Relaxed structures: F-43m AlP(110) on P-6m2 InSe(0001)

4 cells of AlP(110) on 6 of InSe(0001), with [1-10] along [11-20]; the film is strained by +4.2% and −4.3% in the plane and +0.6% along its normal. The learned potential PET-MAD placed the film on the substrate, for up to three pairs of terminations. DFT then relaxed up to 6 Å on each side of the interface, with the rest of the substrate held and the rest of the film rigid, and the same atoms of each slab alone.

The interface (40 Al, 48 In, 40 P and 48 Se atoms), relaxed in r2SCAN+rVV10:
176
Lattice="4.026 0 0 0 20.9196 0 0 0 64.8" pbc="T T F"
Se 0.005 0.007 6.513
Se 2.018 3.493 6.513
Se 0.005 6.98 6.513
Se 2.018 10.467 6.513
Se 0.005 13.953 6.513
Se 2.018 17.44 6.513
In 0.005 2.331 7.784
In 2.018 5.817 7.784
In 0.005 9.304 7.784
In 2.018 12.79 7.784
In 0.005 16.277 7.784
In 2.018 19.764 7.784
In 0 2.324 10.574
In 2.013 5.811 10.574
In 0 9.298 10.574
In 2.013 12.784 10.574
In 0 16.271 10.574
In 2.013 19.757 10.574
Se 0 0 11.841
Se 2.013 3.487 11.841
Se 0 6.973 11.841
Se 2.013 10.46 11.841
Se 0 13.946 11.841
Se 2.013 17.433 11.841
Se 2.013 1.162 14.963
Se 0 4.649 14.963
Se 2.013 8.135 14.963
Se 0 11.622 14.963
Se 2.013 15.109 14.963
Se 0 18.595 14.963
In 0 0 16.231
In 2.013 3.487 16.231
In 0 6.973 16.231
In 2.013 10.46 16.231
In 0 13.946 16.231
In 2.013 17.433 16.231
In 0 0 19.019
In 2.013 3.487 19.019
In 0 6.973 19.019
In 2.013 10.46 19.019
In 0 13.946 19.019
In 2.013 17.433 19.019
Se 2.013 1.162 20.287
Se 0 4.649 20.287
Se 2.013 8.135 20.287
Se 0 11.622 20.287
Se 2.013 15.109 20.287
Se 0 18.595 20.287
Se 0 0 23.408
Se 2.013 3.487 23.408
Se 0 6.973 23.408
Se 2.013 10.46 23.408
Se 0 13.946 23.408
Se 2.013 17.433 23.408
In 0 2.324 24.676
In 2.013 5.811 24.676
In 0 9.298 24.676
In 2.013 12.784 24.676
In 0 16.271 24.676
In 2.013 19.757 24.676
In 0 2.324 27.464
In 2.013 5.811 27.464
In 0 9.298 27.464
In 2.013 12.784 27.464
In 0 16.271 27.464
In 2.013 19.757 27.464
Se 0 0 28.732
Se 2.013 3.487 28.732
Se 0 6.973 28.732
Se 2.013 10.46 28.732
Se 0 13.946 28.732
Se 2.013 17.433 28.732
Se 2.013 1.162 31.854
Se 0 4.649 31.854
Se 2.013 8.135 31.854
Se 0 11.622 31.854
Se 2.013 15.109 31.854
Se 0 18.595 31.854
In 4.024 0.003 33.129
In 2.016 3.484 33.124
In 4.022 6.974 33.102
In 2.014 10.462 33.129
In 4.022 13.944 33.124
In 2.016 17.434 33.102
In 2.043 3.467 35.918
In 4 6.979 35.867
In 2.007 10.45 35.93
In 3.99 13.927 35.919
In 2.033 17.438 35.867
In 0 20.91 35.929
Se 0.037 4.665 37.145
Se 1.97 15.125 37.146
Se 2.009 1.151 37.219
Se 1.977 8.104 37.152
Se 4.024 11.61 37.218
Se 0.03 18.564 37.152
P 2.981 3.833 40.433
P 3.062 9.114 40.427
P 3.071 14.293 40.432
P 2.986 19.573 40.426
Al 0.972 4.897 40.98
Al 1.046 10.172 40.983
Al 1.054 15.358 40.979
Al 0.975 20.631 40.982
Al 2.988 2.688 42.494
P 1.014 6.628 42.544
Al 3.032 7.922 42.464
Al 3.063 13.149 42.494
P 1.01 17.087 42.544
Al 3.017 18.382 42.464
P 0.977 1.404 42.577
P 1.048 11.865 42.577
Al 1.004 0.044 44.526
P 3.018 3.994 44.493
Al 1.008 5.29 44.517
P 3.032 9.209 44.484
Al 1.021 10.504 44.526
P 3.032 14.454 44.493
Al 1.017 15.749 44.517
P 3.019 19.668 44.484
P 1.013 1.394 46.46
Al 3.025 2.674 46.459
P 1.013 6.624 46.46
Al 3.025 7.904 46.459
P 1.013 11.854 46.46
Al 3.025 13.134 46.459
P 1.013 17.084 46.46
Al 3.025 18.364 46.459
Al 1.012 0.059 48.402
P 3.026 4.009 48.403
Al 1.012 5.289 48.402
P 3.026 9.239 48.403
Al 1.012 10.519 48.402
P 3.026 14.469 48.403
Al 1.012 15.749 48.402
P 3.026 19.699 48.403
P 1.013 1.394 50.345
Al 3.025 2.674 50.344
P 1.013 6.624 50.345
Al 3.025 7.904 50.344
P 1.013 11.854 50.345
Al 3.025 13.134 50.344
P 1.013 17.084 50.345
Al 3.025 18.364 50.344
Al 1.012 0.059 52.287
P 3.026 4.009 52.288
Al 1.012 5.289 52.287
P 3.026 9.239 52.288
Al 1.012 10.519 52.287
P 3.026 14.469 52.288
Al 1.012 15.749 52.287
P 3.026 19.699 52.288
Al 3.027 2.656 54.212
Al 3.027 7.886 54.212
Al 3.027 13.116 54.212
Al 3.027 18.346 54.212
P 1.014 1.365 54.253
P 1.014 6.595 54.253
P 1.014 11.825 54.253
P 1.014 17.055 54.253
P 3.029 4.004 56.168
P 3.029 9.234 56.168
P 3.029 14.464 56.168
P 3.029 19.694 56.168
Al 1.017 0.058 56.261
Al 1.017 5.288 56.261
Al 1.017 10.518 56.261
Al 1.017 15.748 56.261
Al 3.022 2.275 57.727
Al 3.022 7.505 57.727
Al 3.022 12.735 57.727
Al 3.022 17.965 57.727
P 1.011 1.233 58.306
P 1.011 6.463 58.306
P 1.011 11.693 58.306
P 1.011 16.923 58.306

The strained slab of F-43m AlP(110) alone (40 Al and 40 P atoms), relaxed in r2SCAN+rVV10:
80
Lattice="4.026 0 0 0 20.9196 0 0 0 32" pbc="T T F"
P 3.023 3.854 7.066
P 3.021 9.084 7.067
P 3.026 14.314 7.069
P 3.022 19.544 7.067
Al 1.01 4.897 7.646
Al 1.009 10.127 7.647
Al 1.014 15.357 7.647
Al 1.01 20.587 7.646
Al 3.027 2.68 9.113
Al 3.027 7.909 9.114
Al 3.027 13.14 9.114
Al 3.027 18.37 9.114
P 1.013 1.396 9.207
P 1.013 6.625 9.206
P 1.012 11.855 9.207
P 1.013 17.086 9.207
P 3.026 3.985 11.122
P 3.027 9.215 11.122
P 3.028 14.445 11.122
P 3.028 19.675 11.122
Al 1.014 0.046 11.161
Al 1.015 5.277 11.162
Al 1.014 10.507 11.161
Al 1.016 15.736 11.161
P 1.015 1.395 13.088
Al 3.027 2.675 13.087
P 1.015 6.625 13.088
Al 3.027 7.905 13.087
P 1.015 11.855 13.088
Al 3.027 13.135 13.087
P 1.015 17.085 13.088
Al 3.027 18.365 13.087
Al 1.014 0.06 15.03
P 3.028 4.01 15.03
Al 1.014 5.29 15.03
P 3.028 9.24 15.03
Al 1.014 10.52 15.03
P 3.028 14.47 15.03
Al 1.014 15.75 15.03
P 3.028 19.7 15.03
P 1.015 1.395 16.973
Al 3.027 2.675 16.972
P 1.015 6.625 16.973
Al 3.027 7.905 16.972
P 1.015 11.855 16.973
Al 3.027 13.135 16.972
P 1.015 17.085 16.973
Al 3.027 18.365 16.972
Al 1.014 0.06 18.915
P 3.028 4.01 18.916
Al 1.014 5.29 18.915
P 3.028 9.24 18.916
Al 1.014 10.52 18.915
P 3.028 14.47 18.916
Al 1.014 15.75 18.915
P 3.028 19.7 18.916
Al 3.029 2.657 20.84
Al 3.029 7.887 20.84
Al 3.029 13.117 20.84
Al 3.029 18.346 20.84
P 1.017 1.366 20.881
P 1.017 6.596 20.881
P 1.017 11.826 20.881
P 1.017 17.056 20.881
P 3.031 4.005 22.796
P 3.031 9.235 22.796
P 3.031 14.465 22.796
P 3.031 19.695 22.796
Al 1.019 0.059 22.89
Al 1.019 5.289 22.89
Al 1.019 10.518 22.89
Al 1.019 15.748 22.89
Al 3.024 2.276 24.355
Al 3.024 7.505 24.355
Al 3.024 12.735 24.355
Al 3.024 17.965 24.355
P 1.013 1.234 24.934
P 1.013 6.464 24.934
P 1.013 11.694 24.934
P 1.013 16.924 24.934
